Relaxed structures from a DFT study of InMe3 adsorbed on hydroxylated α-Al2O3(0001), with 15.3 bridging OH per nm²

They can include metastable forms and reference structures, such as a clean host or a free molecule. Learned potentials proposed many of the starting structures, and made any amorphous part.

A slab (Al49C3H30InO84), relaxed in r2SCAN+rVV10 with the first 35 atoms held:
167
Lattice="12.5758 0 0 -6.2879 10.891 0 0 0 28" pbc="T T F"
Al 0.001 0 5
Al 8.085 1.556 5
Al 3.594 3.112 5
Al -0.897 4.668 5
Al 7.187 6.224 5
Al 2.696 7.78 5
Al -1.796 9.335 5
O 11.002 0.59 5.137
O 1.299 1.069 5.137
O 3.871 1.453 5.137
O 6.511 2.146 5.137
O 9.383 2.625 5.137
O -0.621 3.009 5.137
O 2.019 3.702 5.137
O 4.892 4.181 5.137
O 7.464 4.565 5.137
O -2.472 5.258 5.137
O 0.401 5.737 5.137
O 2.972 6.121 5.137
O 5.612 6.814 5.137
O -4.091 7.293 5.137
O -1.519 7.677 5.137
O 1.121 8.369 5.137
O 3.994 8.848 5.137
O 6.565 9.233 5.137
O -3.37 9.925 5.137
O -0.498 10.404 5.137
O 2.074 10.789 5.137
Al 5.391 1.038 6.002
Al 0.899 2.594 6.002
Al 8.984 4.149 6.002
Al 4.492 5.705 6.002
Al 0.001 7.261 6.002
Al -4.49 8.817 6.002
Al 3.594 10.373 6.002
Al 2.696 0.52 6.28
Al 10.78 2.074 6.281
Al 6.289 3.631 6.282
Al 1.799 5.187 6.281
Al -2.695 6.743 6.28
Al 5.39 8.298 6.281
Al 0.899 9.855 6.282
O 4.275 0.066 7.279
O 6.789 0.559 7.278
O 9.598 0.934 7.28
O -0.216 1.622 7.28
O 2.298 2.115 7.277
O 5.107 2.488 7.279
O 7.87 3.177 7.281
O 10.381 3.674 7.281
O 0.616 4.046 7.279
O 3.378 4.733 7.28
O 5.89 5.227 7.275
O 8.702 5.601 7.282
O -1.115 6.288 7.281
O 1.398 6.781 7.279
O 4.207 7.156 7.278
O 6.969 7.845 7.278
O -3.091 8.338 7.277
O -0.286 8.71 7.281
O 2.478 9.4 7.28
O 4.992 9.895 7.278
O -4.775 10.268 7.279
Al -0.895 4.667 8.144
Al 7.185 6.222 8.148
Al 0 0 8.151
Al 8.086 1.555 8.154
Al 3.596 3.11 8.152
Al 2.696 7.778 8.153
Al -1.798 9.336 8.15
Al 5.389 1.037 8.613
Al 0.9 2.592 8.611
Al 8.98 4.152 8.615
Al 4.489 5.704 8.612
Al -0.001 7.263 8.61
Al -4.496 8.821 8.609
Al 3.59 10.372 8.613
O 8.361 0.122 9.465
O 11.185 0.478 9.467
O 1.113 0.964 9.466
O 3.871 1.674 9.464
O 6.696 2.033 9.468
O 9.199 2.524 9.47
O -0.628 3.229 9.454
O 2.209 3.589 9.46
O 4.708 4.075 9.466
O 7.458 4.787 9.457
O -2.279 5.153 9.485
O 0.209 5.636 9.475
O 2.97 6.343 9.464
O 5.794 6.701 9.466
O 8.292 7.189 9.456
O -1.526 7.883 9.473
O 1.308 8.255 9.464
O 3.807 8.742 9.466
O 6.563 9.457 9.463
O -3.185 9.812 9.463
O -0.684 10.293 9.461
Al 2.699 0.515 10.391
Al 10.778 2.07 10.389
Al 6.291 3.628 10.392
Al 1.808 5.182 10.39
Al -2.719 6.748 10.379
Al 5.389 8.296 10.389
Al 0.902 9.851 10.391
Al 12.554 0.019 10.723
Al 8.061 1.573 10.728
Al 3.576 3.13 10.723
Al -0.901 4.665 10.705
Al 7.16 6.242 10.718
Al 2.674 7.798 10.726
Al -1.811 9.355 10.721
O 0.639 4.199 11.532
O 8.717 5.775 11.536
O -0.269 8.868 11.54
O 6.931 0.441 11.603
O 9.606 1.108 11.571
O -0.421 1.545 11.624
O 2.447 1.999 11.607
H 0.337 2.153 11.638
O 5.116 2.656 11.569
O 7.664 3.098 11.628
O -2.027 3.569 11.628
H 8.417 3.712 11.646
O 3.175 4.652 11.626
O 6.046 5.112 11.612
O 1.541 6.666 11.609
H -0.52 6.84 11.607
O 4.215 7.321 11.567
O 6.764 7.764 11.623
O -2.949 8.223 11.584
H 7.512 8.384 11.639
O 2.272 9.318 11.628
O 5.139 9.78 11.607
O -4.77 10.435 11.572
O -2.219 10.869 11.629
H 4.824 0.59 11.661
H 3.928 5.267 11.654
O -1.263 6.204 11.697
H 3.026 9.931 11.657
H 2.825 1.729 12.448
H -1.622 3.258 12.443
H 5.519 9.5 12.443
H 7.277 0.156 12.452
H 9.765 1.356 12.482
H 5.282 2.909 12.477
H 0.805 4.343 12.465
H 6.426 4.845 12.453
H 8.844 5.94 12.473
H 1.902 6.377 12.45
H 4.383 7.561 12.477
H -2.713 8.043 12.496
H -0.11 9.033 12.469
H -4.612 10.705 12.476
In -1.352 6.034 14.022
H -0.204 3.434 14.137
H 8.753 4.686 14.122
H 0.38 8.201 14.194
H -1.282 8.854 14.159
H 8.41 6.427 14.291
H 1.073 4.642 14.378
C 9.121 5.63 14.53
C -0.648 8.047 14.537
C 0.02 4.412 14.572
H 9.12 5.536 15.62
H -0.643 8.134 15.626
H -0.071 4.304 15.656

A slab (Al49C3H30InO84), relaxed in r2SCAN+rVV10 with the first 35 atoms held:
167
Lattice="12.5758 0 0 -6.2879 10.891 0 0 0 28" pbc="T T F"
Al 0.001 0 5
Al 8.085 1.556 5
Al 3.594 3.112 5
Al -0.897 4.668 5
Al 7.187 6.224 5
Al 2.696 7.78 5
Al -1.796 9.335 5
O 11.002 0.59 5.137
O 1.299 1.069 5.137
O 3.871 1.453 5.137
O 6.511 2.146 5.137
O 9.383 2.625 5.137
O -0.621 3.009 5.137
O 2.019 3.702 5.137
O 4.892 4.181 5.137
O 7.464 4.565 5.137
O -2.472 5.258 5.137
O 0.401 5.737 5.137
O 2.972 6.121 5.137
O 5.612 6.814 5.137
O -4.091 7.293 5.137
O -1.519 7.677 5.137
O 1.121 8.369 5.137
O 3.994 8.848 5.137
O 6.565 9.233 5.137
O -3.37 9.925 5.137
O -0.498 10.404 5.137
O 2.074 10.789 5.137
Al 5.391 1.038 6.002
Al 0.899 2.594 6.002
Al 8.984 4.149 6.002
Al 4.492 5.705 6.002
Al 0.001 7.261 6.002
Al -4.49 8.817 6.002
Al 3.594 10.373 6.002
Al 2.695 0.519 6.28
Al 10.78 2.075 6.28
Al 6.289 3.632 6.282
Al 1.797 5.187 6.281
Al -2.694 6.741 6.282
Al 5.391 8.298 6.282
Al 0.9 9.854 6.28
O 4.275 0.065 7.282
O 6.787 0.557 7.279
O 9.597 0.932 7.277
O -0.217 1.622 7.278
O 2.299 2.114 7.278
O 5.104 2.487 7.28
O 7.868 3.177 7.279
O 10.382 3.671 7.277
O 0.614 4.045 7.278
O 3.378 4.733 7.279
O 5.891 5.226 7.279
O 8.699 5.601 7.278
O -1.114 6.289 7.28
O 1.399 6.782 7.278
O 4.209 7.156 7.279
O 6.97 7.846 7.281
O -3.093 8.342 7.282
O -0.282 8.714 7.279
O 2.48 9.399 7.28
O 4.993 9.893 7.278
O -4.773 10.268 7.281
Al 0 0 8.148
Al 3.592 3.113 8.15
Al -1.792 9.335 8.145
Al 8.086 1.554 8.15
Al -0.899 4.666 8.152
Al 7.188 6.223 8.154
Al 2.698 7.777 8.153
Al 5.389 1.039 8.61
Al 0.894 2.598 8.609
Al 8.979 4.149 8.613
Al 4.49 5.705 8.613
Al 0.001 7.259 8.611
Al -4.492 8.819 8.616
Al 3.59 10.371 8.612
O 8.359 0.119 9.459
O 11.184 0.476 9.466
O 1.105 0.963 9.456
O 3.872 1.663 9.476
O 6.694 2.037 9.461
O 9.197 2.518 9.464
O -0.624 3.232 9.464
O 2.207 3.593 9.457
O 4.707 4.071 9.467
O 7.462 4.787 9.466
O -2.289 5.144 9.466
O 0.214 5.63 9.466
O 2.972 6.343 9.465
O 5.796 6.7 9.47
O 8.297 7.185 9.462
O -1.523 7.899 9.455
O 1.306 8.256 9.466
O 3.809 8.742 9.467
O 6.567 9.456 9.469
O -3.185 9.829 9.485
O -0.692 10.298 9.476
Al 2.671 0.528 10.382
Al 10.778 2.072 10.391
Al 6.293 3.626 10.391
Al 1.798 5.183 10.389
Al -2.697 6.736 10.391
Al 5.392 8.295 10.393
Al 0.908 9.85 10.393
Al 12.548 0.017 10.718
Al 8.064 1.573 10.719
Al 3.577 3.133 10.72
Al -0.921 4.688 10.724
Al 7.164 6.241 10.727
Al 2.676 7.798 10.725
Al -1.805 9.331 10.706
O 6.916 0.446 11.566
H 4.877 0.599 11.615
O 9.601 1.094 11.565
O -0.422 1.541 11.623
O 2.436 2.001 11.558
H 0.322 2.168 11.63
O 5.111 2.647 11.573
O 7.66 3.09 11.628
O -2.05 3.554 11.605
O 0.62 4.21 11.568
O 3.169 4.647 11.63
O 6.037 5.106 11.61
O 8.704 5.771 11.573
O -1.328 6.208 11.623
O 1.548 6.665 11.609
O 4.216 7.322 11.571
O 6.765 7.765 11.63
O -2.959 8.234 11.565
O -0.273 8.869 11.563
O 2.267 9.317 11.628
O 5.144 9.778 11.613
O -4.768 10.462 11.596
H 8.414 3.704 11.658
H 3.92 5.264 11.659
H -0.58 6.828 11.654
H 7.522 8.374 11.653
H 3.01 9.942 11.667
O -2.167 10.868 11.701
H -1.678 3.28 12.447
H 6.42 4.83 12.446
H 1.932 6.385 12.443
H 5.536 9.497 12.444
H 7.179 0.226 12.463
H 9.759 1.327 12.479
H 2.636 1.826 12.482
H 5.263 2.905 12.482
H 0.783 4.461 12.477
H 8.883 6.012 12.482
H 4.38 7.577 12.479
H -2.688 8.005 12.457
H -0.065 9.045 12.481
H -4.709 10.823 12.484
In -2.286 10.707 14.022
H 6.373 1.3 14.095
H -3.866 8.402 14.149
H 1.472 1.207 14.151
H -2.157 7.906 14.302
H 2.793 2.364 14.374
H 0.49 10.479 14.358
C 6.046 0.374 14.571
C 2.482 1.33 14.553
C -2.893 8.673 14.564
H 2.395 1.217 15.638
H 6.069 0.531 15.653
H -2.981 8.655 15.654

A slab (Al49C3H30InO84), relaxed in r2SCAN+rVV10 with the first 35 atoms held:
167
Lattice="12.5758 0 0 -6.2879 10.891 0 0 0 28" pbc="T T F"
Al 0.001 0 5
Al 8.085 1.556 5
Al 3.594 3.112 5
Al -0.897 4.668 5
Al 7.187 6.224 5
Al 2.696 7.78 5
Al -1.796 9.335 5
O 11.002 0.59 5.137
O 1.299 1.069 5.137
O 3.871 1.453 5.137
O 6.511 2.146 5.137
O 9.383 2.625 5.137
O -0.621 3.009 5.137
O 2.019 3.702 5.137
O 4.892 4.181 5.137
O 7.464 4.565 5.137
O -2.472 5.258 5.137
O 0.401 5.737 5.137
O 2.972 6.121 5.137
O 5.612 6.814 5.137
O -4.091 7.293 5.137
O -1.519 7.677 5.137
O 1.121 8.369 5.137
O 3.994 8.848 5.137
O 6.565 9.233 5.137
O -3.37 9.925 5.137
O -0.498 10.404 5.137
O 2.074 10.789 5.137
Al 5.391 1.038 6.002
Al 0.899 2.594 6.002
Al 8.984 4.149 6.002
Al 4.492 5.705 6.002
Al 0.001 7.261 6.002
Al -4.49 8.817 6.002
Al 3.594 10.373 6.002
Al 2.696 0.52 6.28
Al 10.78 2.075 6.28
Al 6.288 3.631 6.28
Al 1.797 5.187 6.282
Al -2.694 6.742 6.28
Al 5.39 8.298 6.282
Al 0.9 9.854 6.281
O 4.275 0.065 7.279
O 6.791 0.558 7.276
O 9.602 0.931 7.28
O -0.216 1.623 7.28
O 2.295 2.115 7.278
O 5.107 2.489 7.276
O 7.869 3.176 7.279
O 10.383 3.671 7.278
O 0.612 4.046 7.279
O 3.378 4.733 7.279
O 5.89 5.225 7.276
O 8.698 5.601 7.279
O -1.115 6.292 7.282
O 1.398 6.782 7.28
O 4.208 7.156 7.278
O 6.971 7.844 7.279
O -3.093 8.339 7.281
O -0.285 8.711 7.28
O 2.48 9.4 7.28
O 4.995 9.896 7.283
O -4.774 10.269 7.28
Al 0.004 0.004 8.15
Al 8.088 1.552 8.148
Al 7.184 6.221 8.147
Al -1.796 9.337 8.149
Al 3.594 3.11 8.153
Al -0.898 4.668 8.153
Al 2.697 7.778 8.153
Al 5.388 1.039 8.61
Al 0.899 2.599 8.612
Al 8.98 4.147 8.609
Al 4.484 5.702 8.611
Al -0.004 7.263 8.614
Al -4.49 8.818 8.608
Al 3.599 10.372 8.617
O 8.369 0.117 9.467
O 11.197 0.483 9.484
O 1.105 0.964 9.471
O 3.871 1.683 9.453
O 6.699 2.025 9.464
O 9.197 2.514 9.457
O -0.62 3.225 9.474
O 2.204 3.601 9.458
O 4.709 4.074 9.465
O 7.459 4.779 9.461
O -2.289 5.151 9.457
O 0.208 5.633 9.47
O 2.969 6.345 9.465
O 5.793 6.693 9.464
O 8.291 7.186 9.47
O -1.529 7.905 9.473
O 1.303 8.257 9.47
O 3.809 8.738 9.464
O 6.568 9.441 9.462
O -3.191 9.819 9.474
O -0.676 10.297 9.459
Al 2.705 0.548 10.402
Al 10.772 2.077 10.384
Al 6.288 3.609 10.391
Al 1.796 5.186 10.395
Al -2.705 6.742 10.377
Al 5.39 8.285 10.392
Al 0.906 9.849 10.392
Al 8.071 1.565 10.718
Al 3.578 3.144 10.727
Al -0.924 4.699 10.727
Al 7.147 6.204 10.715
Al 2.675 7.796 10.727
Al -1.805 9.374 10.711
Al -6.27 10.868 10.714
O 4.083 -0.001 11.607
O 6.948 0.439 11.609
O 9.618 1.115 11.59
O 2.42 2.035 11.55
H 0.405 2.142 11.588
O 5.114 2.64 11.561
O 7.671 3.087 11.621
O 10.52 3.557 11.564
H 8.423 3.703 11.627
O 0.611 4.221 11.571
O 3.168 4.66 11.628
O 6.029 5.083 11.604
O 8.704 5.778 11.557
O -1.347 6.23 11.624
O 1.54 6.671 11.606
O 4.215 7.323 11.574
O 6.744 7.712 11.641
O -2.997 8.281 11.62
O -0.285 8.877 11.573
O 2.275 9.319 11.628
O 5.153 9.774 11.573
O -4.746 10.56 11.639
H 4.822 0.629 11.654
O -0.361 1.534 11.675
H 3.915 5.282 11.659
H -0.591 6.841 11.656
H 7.572 8.203 11.662
H 3.028 9.934 11.655
H -4.314 9.752 11.929
H 7.331 0.164 12.445
H 2.594 1.737 12.446
H 1.906 6.394 12.45
H 9.7 1.453 12.486
H 5.267 2.857 12.48
H -1.847 3.362 12.483
H 0.781 4.427 12.49
H 6.392 4.816 12.452
H 8.888 5.948 12.48
H 4.389 7.572 12.483
H -2.619 7.99 12.455
H -0.125 9.146 12.478
H 5.426 9.564 12.47
In -0.415 1.367 14.005
H 1.867 3.003 14.039
H 9.527 2.63 14.118
H 4.372 9.905 14.218
H 6.108 9.472 14.262
H 2.32 1.325 14.412
H -1.787 3.84 14.387
C 10.53 2.785 14.527
C 1.563 2.099 14.569
C 5.36 10.207 14.574
H 1.552 2.327 15.638
H 10.441 2.635 15.607
H 5.334 10.18 15.667

A slab (Al49C3H30InO84), relaxed in r2SCAN+rVV10 with the first 35 atoms held:
167
Lattice="12.5758 0 0 -6.2879 10.891 0 0 0 28" pbc="T T F"
Al 0.001 0 5
Al 8.085 1.556 5
Al 3.594 3.112 5
Al -0.897 4.668 5
Al 7.187 6.224 5
Al 2.696 7.78 5
Al -1.796 9.335 5
O 11.002 0.59 5.137
O 1.299 1.069 5.137
O 3.871 1.453 5.137
O 6.511 2.146 5.137
O 9.383 2.625 5.137
O -0.621 3.009 5.137
O 2.019 3.702 5.137
O 4.892 4.181 5.137
O 7.464 4.565 5.137
O -2.472 5.258 5.137
O 0.401 5.737 5.137
O 2.972 6.121 5.137
O 5.612 6.814 5.137
O -4.091 7.293 5.137
O -1.519 7.677 5.137
O 1.121 8.369 5.137
O 3.994 8.848 5.137
O 6.565 9.233 5.137
O -3.37 9.925 5.137
O -0.498 10.404 5.137
O 2.074 10.789 5.137
Al 5.391 1.038 6.002
Al 0.899 2.594 6.002
Al 8.984 4.149 6.002
Al 4.492 5.705 6.002
Al 0.001 7.261 6.002
Al -4.49 8.817 6.002
Al 3.594 10.373 6.002
Al 2.696 0.52 6.282
Al 10.78 2.075 6.28
Al 6.288 3.63 6.282
Al 1.798 5.186 6.282
Al -2.693 6.743 6.28
Al 5.39 8.299 6.281
Al 0.898 9.854 6.28
O 4.275 0.066 7.28
O 6.788 0.56 7.277
O 9.597 0.933 7.278
O -0.216 1.621 7.279
O 2.298 2.114 7.279
O 5.106 2.49 7.279
O 7.869 3.178 7.28
O 10.382 3.671 7.277
O 0.616 4.044 7.279
O 3.378 4.733 7.281
O 5.89 5.23 7.282
O 8.701 5.602 7.28
O -1.113 6.288 7.28
O 1.399 6.782 7.276
O 4.211 7.156 7.281
O 6.97 7.844 7.282
O -3.094 8.337 7.279
O -0.284 8.712 7.277
O 2.478 9.401 7.277
O 4.993 9.894 7.278
O -4.777 10.266 7.282
Al 7.19 6.223 8.146
Al 2.694 7.778 8.147
Al -0.002 0.001 8.152
Al 8.084 1.555 8.151
Al 3.595 3.111 8.155
Al -0.895 4.665 8.152
Al -1.795 9.334 8.151
Al 5.387 1.038 8.613
Al 0.898 2.592 8.614
Al 8.984 4.147 8.611
Al 4.49 5.707 8.616
Al -0.002 7.259 8.611
Al -4.494 8.82 8.611
Al 3.589 10.377 8.608
O 8.36 0.121 9.462
O 11.188 0.478 9.462
O 1.112 0.957 9.464
O 3.87 1.677 9.466
O 6.694 2.034 9.466
O 9.198 2.519 9.465
O -0.621 3.23 9.464
O 2.205 3.588 9.469
O 4.707 4.078 9.469
O 7.46 4.788 9.457
O -2.284 5.144 9.463
O 0.217 5.63 9.466
O 2.969 6.343 9.46
O 5.803 6.711 9.485
O 8.293 7.192 9.478
O -1.52 7.898 9.46
O 1.303 8.256 9.464
O 3.799 8.744 9.453
O 6.559 9.44 9.475
O -3.184 9.811 9.464
O -0.683 10.298 9.464
Al 2.699 0.516 10.392
Al 10.782 2.071 10.389
Al 6.287 3.626 10.393
Al 1.8 5.183 10.391
Al -2.682 6.74 10.385
Al 5.363 8.303 10.38
Al 0.898 9.852 10.387
Al 12.562 0.02 10.726
Al 8.062 1.575 10.721
Al 3.571 3.129 10.73
Al -0.916 4.685 10.723
Al 7.18 6.221 10.708
Al 2.668 7.796 10.716
Al -1.815 9.355 10.722
O 8.722 5.761 11.547
O -4.762 10.422 11.547
O 6.934 0.443 11.604
O 9.602 1.1 11.572
O -0.424 1.536 11.63
O 2.441 1.996 11.605
O 5.115 2.662 11.572
O 7.662 3.097 11.622
O -2.043 3.554 11.61
H 8.416 3.709 11.646
O 0.623 4.21 11.569
O 3.171 4.654 11.629
O 6.048 5.123 11.61
O -1.317 6.208 11.625
O 1.55 6.668 11.609
O 4.22 7.334 11.556
O -2.944 8.22 11.602
H 7.559 8.397 11.611
O -0.276 8.876 11.565
O 2.272 9.321 11.618
O 5.13 9.78 11.573
H 3.017 9.946 11.628
O -2.219 10.872 11.626
H 4.822 0.596 11.658
H 0.332 2.147 11.659
H 3.924 5.268 11.655
H -0.562 6.821 11.652
O 6.815 7.761 11.697
H 7.31 0.168 12.444
H -1.655 3.275 12.443
H 1.93 6.399 12.448
H -2.571 7.933 12.44
H 9.753 1.377 12.476
H 2.791 1.71 12.452
H 5.288 2.901 12.483
H 0.793 4.46 12.477
H 6.412 4.852 12.457
H 8.903 5.938 12.469
H 4.318 7.591 12.478
H -0.107 9.117 12.476
H 5.297 9.601 12.5
H -4.581 10.57 12.476
H -3.689 9.359 13.902
H 7.929 5.058 14.017
In 6.667 7.64 14.015
H 4.039 8.908 14.037
H 3.917 7.185 14.429
C 4.554 8.071 14.517
C -4.579 9.3 14.531
H -5.119 10.251 14.475
H 6.264 4.982 14.607
C 7.174 5.589 14.6
H 7.537 5.625 15.63
H 4.602 8.315 15.583
H -4.25 9.183 15.567

The free adsorbate (C3H9In), relaxed in r2SCAN+rVV10:
13
C3H9In
In -0.014 0.009 -0.028
C 1.402 -1.632 0.085
H 1.689 -1.787 1.128
H 2.309 -1.406 -0.476
H 0.972 -2.56 -0.288
C -2.141 -0.407 -0.091
H -2.471 -0.763 0.888
H -2.356 -1.195 -0.814
H -2.72 0.479 -0.347
C 0.727 2.047 -0.024
H 1.066 2.307 0.981
H 1.581 2.148 -0.695
H -0.044 2.759 -0.319
